Relaxed point defects in SrNb2O6 (Pnma)

Each is one defect in a periodic cell, named by the atoms that it adds and removes. Nearby atoms may have rearranged, and its site needn't be the most stable one. Unless it was free, the lattice is the bulk crystal's, which may come from another functional.

Nb in place of one Sr atom (Nb17O48Sr7, charge +3), loosely relaxed in r2SCAN:
72
Lattice="0 7.6176 -5.6258 0 7.6176 5.6258 11.098 0 0" pbc="T T T"
Nb 3.9 7.629 -5.459
O 8.736 7.206 -4.863
O 5.793 7.329 -4.402
O 0.377 7.575 -4.245
O 9.939 9.525 -4.018
O 3.221 7.198 -3.552
O 1.688 9.527 -3.417
Nb 9.485 7.615 -3.036
Sr 5.929 9.518 -3.017
O 9.577 5.748 -2.651
Nb 1.6 3.791 -2.593
Sr 5.138 5.704 -2.595
Nb 1.646 7.495 -2.565
Nb 1.644 11.566 -2.568
O 7.858 3.433 -2.064
O 7.943 8.067 -2.086
O 7.942 10.979 -2.084
O 1.376 5.726 -1.971
O 10.865 7.995 -1.714
O 10.866 11.059 -1.715
O 10.772 3.433 -1.479
O 5.198 3.542 -1.229
O 5.252 7.881 -1.237
O 5.252 11.159 -1.237
O 2.368 8.106 -0.861
O 2.367 10.945 -0.868
O 6.999 5.73 -0.848
O 6.999 13.319 -0.85
O 2.156 3.257 -0.597
Nb 7.101 3.867 -0.164
O 3.803 5.712 -0.218
Sr 10.661 5.714 -0.166
Nb 7.179 7.579 -0.156
Nb 7.177 11.483 -0.159
O 3.798 13.335 -0.224
Sr 10.662 13.34 -0.163
O 7.161 1.906 0.182
Nb 3.905 3.707 0.186
Nb 3.992 7.612 0.171
Sr 0.418 9.526 0.202
O 7.176 9.524 0.175
Nb 3.995 11.348 0.188
Nb 0.586 1.904 0.665
O 4.129 1.902 0.832
O 8.736 4.226 0.763
O 8.774 7.23 0.79
O 4.068 9.522 0.831
O 8.772 11.822 0.791
O 5.796 4.094 1.228
O 5.816 7.339 1.22
O 5.816 11.706 1.22
O 0.375 3.856 1.38
O 0.314 7.37 1.642
O 0.312 11.681 1.64
O 9.675 9.525 1.97
O 3.217 4.242 2.064
O 3.192 7.229 2.111
O 3.189 11.826 2.104
Nb 9.482 3.816 2.591
O 1.693 9.529 2.581
Sr 5.942 9.519 2.609
Nb 9.514 7.722 2.71
Nb 9.51 11.328 2.71
Sr 5.14 5.717 3.033
O 9.577 5.684 2.974
Nb 1.603 7.652 3.034
O 7.861 7.996 3.56
O 1.373 5.714 3.656
O 10.773 8.006 4.148
O 5.201 7.886 4.397
O 2.164 8.167 5.031
Nb 7.102 7.578 5.463

Nb in place of one Sr atom (Nb17O48Sr7, charge +2, atomic moments summing to 0.9 μB), loosely relaxed in r2SCAN:
72
Lattice="0 7.6176 -5.6258 0 7.6176 5.6258 11.098 0 0" pbc="T T T"
Nb 3.908 7.629 -5.461
O 8.738 7.234 -4.881
O 5.795 7.336 -4.414
O 0.395 7.479 -4.153
O 10.019 9.524 -3.946
O 3.238 7.194 -3.535
O 1.676 9.527 -3.188
Nb 9.518 7.647 -3.029
Sr 5.929 9.519 -3.025
O 9.554 5.756 -2.701
Nb 1.564 3.807 -2.607
Sr 5.129 5.702 -2.604
Nb 1.647 7.487 -2.576
Nb 1.644 11.574 -2.58
O 7.846 3.436 -2.085
O 7.939 8.074 -2.104
O 7.94 10.974 -2.102
O 1.41 5.705 -1.929
O 10.763 3.51 -1.566
O 10.844 7.944 -1.647
O 10.844 11.107 -1.647
O 5.174 3.529 -1.244
O 5.242 7.882 -1.239
O 5.243 11.16 -1.239
O 6.985 5.723 -0.87
O 6.985 13.327 -0.87
O 2.359 8.077 -0.803
O 2.36 10.972 -0.812
O 2.136 3.253 -0.561
Nb 7.117 3.874 -0.175
O 3.818 5.701 -0.207
Sr 10.656 5.691 -0.181
Nb 7.161 7.586 -0.182
Nb 7.158 11.487 -0.187
O 3.816 13.345 -0.213
Sr 10.655 13.36 -0.181
O 7.144 1.908 0.155
Nb 3.91 3.715 0.181
Nb 3.967 7.616 0.177
Sr 0.431 9.525 0.186
O 7.172 9.525 0.164
Nb 3.97 11.343 0.195
Nb 0.741 1.903 0.692
O 8.738 4.199 0.746
O 8.77 7.22 0.742
O 8.767 11.831 0.744
O 4.093 9.519 0.844
O 4.1 1.905 0.853
O 5.8 4.089 1.216
O 5.833 7.334 1.217
O 5.833 11.712 1.217
O 0.396 3.951 1.469
O 0.326 7.36 1.597
O 0.325 11.689 1.594
O 9.67 9.524 1.944
O 3.234 4.244 2.082
O 3.184 7.231 2.106
O 3.181 11.822 2.097
Nb 9.518 3.779 2.597
O 1.677 9.527 2.616
Sr 5.952 9.52 2.6
Nb 9.49 7.699 2.659
Nb 9.486 11.344 2.658
O 9.555 5.674 2.924
Sr 5.131 5.72 3.023
Nb 1.567 7.634 3.022
O 7.848 7.991 3.54
O 1.407 5.731 3.698
O 10.762 7.927 4.063
O 5.177 7.902 4.382
O 2.141 8.17 5.071
Nb 7.119 7.584 5.454
